Relaxed crystal structures

Th7Ru3 (P63mc), relaxed in r2SCAN:
{"group": "P6_3mc", "cell": {"a": 9.904, "c": 6.376}, "sites": [["Th", "2b", "1/3", "2/3", 0], ["Th", "6c", 0.1253, 0.8747, 0.2181], ["Th", "6c", 0.4595, 0.5405, 0.5136], ["Ru", "6c", 0.1856, 0.8144, 0.7557]]}

ThPdSn (P63mc), relaxed in r2SCAN:
{"group": "P6_3mc", "cell": {"a": 4.686, "c": 7.726}, "sites": [["Th", "2a", 0, 0, 0], ["Pd", "2b", "1/3", "2/3", 0.3334], ["Sn", "2b", "1/3", "2/3", 0.7317]]}

ThNiSn (P63mc), relaxed in r2SCAN:
{"group": "P6_3mc", "cell": {"a": 4.515, "c": 7.745}, "sites": [["Th", "2a", 0, 0, 0], ["Ni", "2b", "1/3", "2/3", 0.341], ["Sn", "2b", "1/3", "2/3", 0.742]]}

Th2RhAuSn2 (P63mc), relaxed in r2SCAN:
{"group": "P6_3mc", "cell": {"a": 4.767, "c": 15.714}, "sites": [["Th", "2b", "1/3", "2/3", 0.626], ["Th", "2b", "1/3", "2/3", 0.8821], ["Rh", "2b", "1/3", "2/3", 0.0577], ["Au", "2a", 0, 0, 0.3031], ["Sn", "2a", 0, 0, 0.0084], ["Sn", "2b", "1/3", "2/3", 0.2459]]}

Th2RhAuPb2 (P63mc), relaxed in r2SCAN:
{"group": "P6_3mc", "cell": {"a": 4.832, "c": 15.84}, "sites": [["Th", "2b", "1/3", "2/3", 0.625], ["Th", "2b", "1/3", "2/3", 0.8834], ["Rh", "2b", "1/3", "2/3", 0.0585], ["Au", "2a", 0, 0, 0.3097], ["Pb", "2a", 0, 0, 0.0089], ["Pb", "2b", "1/3", "2/3", 0.2462]]}

Th2RhAgPb2 (P63mc), relaxed in r2SCAN:
{"group": "P6_3mc", "cell": {"a": 4.846, "c": 15.71}, "sites": [["Th", "2b", "1/3", "2/3", 0.625], ["Th", "2b", "1/3", "2/3", 0.8846], ["Rh", "2b", "1/3", "2/3", 0.0571], ["Ag", "2a", 0, 0, 0.2988], ["Pb", "2a", 0, 0, 0.0058], ["Pb", "2b", "1/3", "2/3", 0.2487]]}

Th2RuHgPb2 (P63mc), relaxed in r2SCAN:
{"group": "P6_3mc", "cell": {"a": 4.944, "c": 15.745}, "sites": [["Th", "2b", "1/3", "2/3", 0.621], ["Th", "2b", "1/3", "2/3", 0.8899], ["Ru", "2b", "1/3", "2/3", 0.054], ["Hg", "2a", 0, 0, 0.3036], ["Pb", "2a", 0, 0, 0.0164], ["Pb", "2b", "1/3", "2/3", 0.2438]]}

Th3Rh2HgPb3 (P63mc), no spin, relaxed in r2SCAN:
{"group": "P6_3mc", "cell": {"a": 4.877, "c": 23.812}, "sites": [["Th", "2b", "1/3", "2/3", 0.597], ["Th", "2a", 0, 0, 0.2558], ["Th", "2b", "1/3", "2/3", 0.4133], ["Rh", "2b", "1/3", "2/3", 0.7093], ["Rh", "2a", 0, 0, 0.375], ["Hg", "2b", "1/3", "2/3", 0.0388], ["Pb", "2a", 0, 0, -0.0028], ["Pb", "2b", "1/3", "2/3", 0.1796], ["Pb", "2b", "1/3", "2/3", 0.837]]}

Th3Rh2CdPb3 (P63mc), relaxed in r2SCAN:
{"group": "P6_3mc", "cell": {"a": 4.877, "c": 23.714}, "sites": [["Th", "2b", "1/3", "2/3", 0.597], ["Th", "2a", 0, 0, 0.2549], ["Th", "2b", "1/3", "2/3", 0.4129], ["Rh", "2b", "1/3", "2/3", 0.7089], ["Rh", "2a", 0, 0, 0.374], ["Cd", "2b", "1/3", "2/3", 0.03], ["Pb", "2a", 0, 0, -0.0015], ["Pb", "2b", "1/3", "2/3", 0.1761], ["Pb", "2b", "1/3", "2/3", 0.8365]]}

Th3MgRh2Pb3 (P63mc), no spin, relaxed in r2SCAN:
{"group": "P6_3mc", "cell": {"a": 4.91, "c": 22.986}, "sites": [["Th", "2b", "1/3", "2/3", 0.597], ["Th", "2a", 0, 0, 0.2568], ["Th", "2b", "1/3", "2/3", 0.4168], ["Rh", "2b", "1/3", "2/3", 0.7113], ["Rh", "2a", 0, 0, 0.3772], ["Mg", "2b", "1/3", "2/3", 0.004], ["Pb", "2a", 0, 0, 0.0121], ["Pb", "2b", "1/3", "2/3", 0.1756], ["Pb", "2b", "1/3", "2/3", 0.8416]]}

Th3MgRh2Pb3 (P63mc), relaxed in r2SCAN:
{"group": "P6_3mc", "cell": {"a": 4.91, "c": 22.982}, "sites": [["Th", "2b", "1/3", "2/3", 0.597], ["Th", "2a", 0, 0, 0.2568], ["Th", "2b", "1/3", "2/3", 0.4167], ["Rh", "2b", "1/3", "2/3", 0.7113], ["Rh", "2a", 0, 0, 0.3772], ["Mg", "2b", "1/3", "2/3", 0.0037], ["Pb", "2a", 0, 0, 0.0123], ["Pb", "2b", "1/3", "2/3", 0.1756], ["Pb", "2b", "1/3", "2/3", 0.8416]]}
